Relaxed structures: GaAs/Al0.125Ga0.875As0.5625Sb0.4375 on GaAs(001)

Each layer is strained to the substrate's lattice, and an alloy is one quasirandom cell.

A superlattice of the two layers (Al4As39Ga44Sb9), relaxed in r2SCAN:
96
Lattice="7.9917 0 0 0 7.9917 0 0 0 35.0506" pbc="T T T"
Ga 7.989 7.989 0.621
Ga 0.018 3.998 0.654
Ga 3.971 4.063 0.727
Ga 3.998 7.918 0.685
As 1.977 4.008 2.124
As 6.007 4.009 2.087
As 1.983 7.979 2.078
As 6.008 7.976 2.081
Ga 1.996 1.988 3.508
Ga 5.993 1.996 3.493
Ga 1.978 6.003 3.532
Ga 6.013 5.993 3.524
As 3.998 1.994 4.924
As 7.987 1.994 4.928
As 3.997 5.996 4.927
As 7.989 5.997 4.961
Ga 3.995 3.995 6.348
Ga 3.997 0 6.352
Ga 7.989 0.006 6.364
Ga -0.001 3.989 6.36
As 2 0.002 7.775
As 5.991 0.002 7.775
As 2 3.993 7.776
As 5.991 3.993 7.776
Ga 1.999 1.997 9.199
Ga 5.993 1.995 9.196
Ga 1.998 5.994 9.196
Ga 5.993 5.996 9.193
As 3.998 1.993 10.611
As 7.989 1.994 10.616
As 3.998 5.999 10.614
As 7.989 5.998 10.615
Ga 0.002 0 12.045
Ga 3.994 0.003 12.041
Ga 4.005 3.993 12.018
Ga 7.983 3.997 12.028
As 2.004 3.993 13.417
As 2.002 0.005 13.469
As 5.991 0.003 13.464
As 5.988 3.994 13.456
Ga 1.999 2.029 14.866
Ga 5.992 2.002 14.888
Ga 2.013 5.966 14.851
Ga 5.982 5.991 14.876
As 0.012 2.025 16.298
As 3.983 2.02 16.305
As 0.014 5.975 16.259
As 3.985 5.976 16.306
Al 0.085 7.977 17.643
Ga 3.919 0.005 17.692
Ga 7.987 4.023 17.738
Ga 4.001 3.995 17.771
As 1.984 4.01 19.168
As 6.01 4.023 19.212
As 1.977 7.973 19.161
Sb 6.01 7.975 19.213
Ga 1.942 1.997 20.554
Ga 1.993 5.989 20.625
Ga 6.087 2.093 20.697
Al 5.989 5.9 20.782
As 0.069 2.013 22.117
As 0.049 5.979 22.123
As 3.938 5.976 22.132
Sb 3.961 2.011 22.175
Ga 0.078 0 23.542
Ga 0.096 3.996 23.559
Ga 3.884 4.11 23.681
Ga 3.9 7.874 23.662
As 1.952 4.034 25.125
Sb 6.021 4.036 25.148
Sb 6.023 7.948 25.15
As 1.954 7.957 25.123
Ga 1.989 2.015 26.494
Ga 1.917 5.978 26.61
Ga 5.979 1.997 26.712
Ga 6.116 5.992 26.833
Sb 0.059 2.01 28.224
Sb 3.918 2.021 28.242
As 0.088 5.97 28.235
Sb 3.952 5.981 28.25
Al 0.126 7.874 29.723
Ga 3.864 0.007 29.847
Ga 0.037 4.089 29.798
Ga 3.977 4 29.921
As 1.964 4.029 31.318
As 6.039 4.047 31.271
As 1.946 7.951 31.332
Sb 6.022 7.961 31.266
Ga 1.889 2.001 32.691
Ga 6.115 2.097 32.73
Ga 1.994 5.982 32.814
Al 5.989 5.904 32.866
Sb 3.991 2.016 34.205
As 0.015 2.017 34.252
As 0.008 5.976 34.262
As 3.981 5.969 34.269
